Relaxed structures from a DFT study of the aqueous cleavage of the Si-Si bond of SiF3-SiH3 (a cluster model of silicon) by F⁻; 3 further explicit waters

They can include metastable forms and fragments. Learned potentials proposed many of the starting structures.

The reactants' complex (4 F, 9 H, 3 O and 2 Si atoms, charge -1, singlet), relaxed in B3LYP-D4 in a continuum of water:
18
pbc="F F F"
F 0.02 1.207 -2.991
Si -0.452 1.046 -1.454
F -1.716 2.077 -1.474
F 0.582 1.884 -0.551
Si -1.279 -1.038 -0.866
F 2.471 -0.838 0.83
O -1.419 1.007 1.449
O 1.604 -0.375 -1.476
O 1.023 0.395 2.504
H -2.73 -0.949 -0.571
H -1.096 -1.927 -2.044
H -0.554 -1.61 0.287
H -2.077 0.44 1.877
H -0.557 0.752 1.865
H 1.629 -1.196 -1.987
H 1.965 -0.602 -0.551
H 0.982 -0.154 3.3
H 1.604 -0.118 1.851

The products' complex (4 F, 9 H, 3 O and 2 Si atoms, charge -1, singlet), relaxed in B3LYP-D4 in a continuum of water:
18
pbc="F F F"
F -1.573 1.117 3.161
Si -1.137 1.023 1.583
F -2.356 0.806 0.507
F -1.32 2.695 1.44
Si 0.253 0.889 -2.322
F -1.067 -0.693 1.765
O 0.437 1.125 1.118
O -0.159 -2.651 0.116
O 2.048 -1.087 0.722
H 0.184 0.811 -3.804
H -0.412 -0.303 -1.746
H -0.433 2.123 -1.872
H 0.961 0.294 1.028
H -0.63 -1.984 0.66
H -0.441 -2.467 -0.794
H 1.378 -1.737 0.405
H 2.589 -0.884 -0.057
H 1.677 0.921 -1.91

An intermediate (4 F, 9 H, 3 O and 2 Si atoms, charge -1, singlet), relaxed in B3LYP-D4 in a continuum of water:
18
pbc="F F F"
F -0.89 -0.272 3.429
Si -0.651 -0.484 1.818
F -1.979 -0.079 0.921
F -0.125 1.168 1.714
Si 1.339 -1.291 0.873
F -1.223 -2.091 1.936
O -1.912 -0.821 -1.895
O 0.638 2.461 -0.564
O 0.448 0.514 -2.493
H 1.033 -2.116 -0.326
H 2.298 -0.229 0.47
H 2.025 -2.178 1.854
H -1.062 -0.371 -2.108
H -2.064 -0.607 -0.959
H -0.001 3.171 -0.732
H 0.338 2.043 0.271
H 0.548 1.219 -1.805
H 1.24 -0.037 -2.405

An intermediate (4 F, 9 H, 3 O and 2 Si atoms, charge -1, singlet), relaxed in B3LYP-D4 in a continuum of water:
18
pbc="F F F"
F 1.296 1.648 1.582
Si 0.886 0.273 0.654
F 2.504 0.143 0.118
F -0.771 0.59 0.892
Si 1.132 -1.207 2.496
F 0.456 -0.987 -0.469
O -1.533 1.429 -2.237
O 0.7 1.507 -0.854
O -1.855 -1.247 -1.823
H 0.978 -2.663 2.175
H 0.148 -0.963 3.6
H 2.471 -1.113 3.164
H -2.234 1.947 -1.811
H -1.802 0.482 -2.126
H -0.169 1.486 -1.369
H 1.417 1.417 -1.502
H -1.049 -1.239 -1.259
H -2.576 -1.504 -1.229
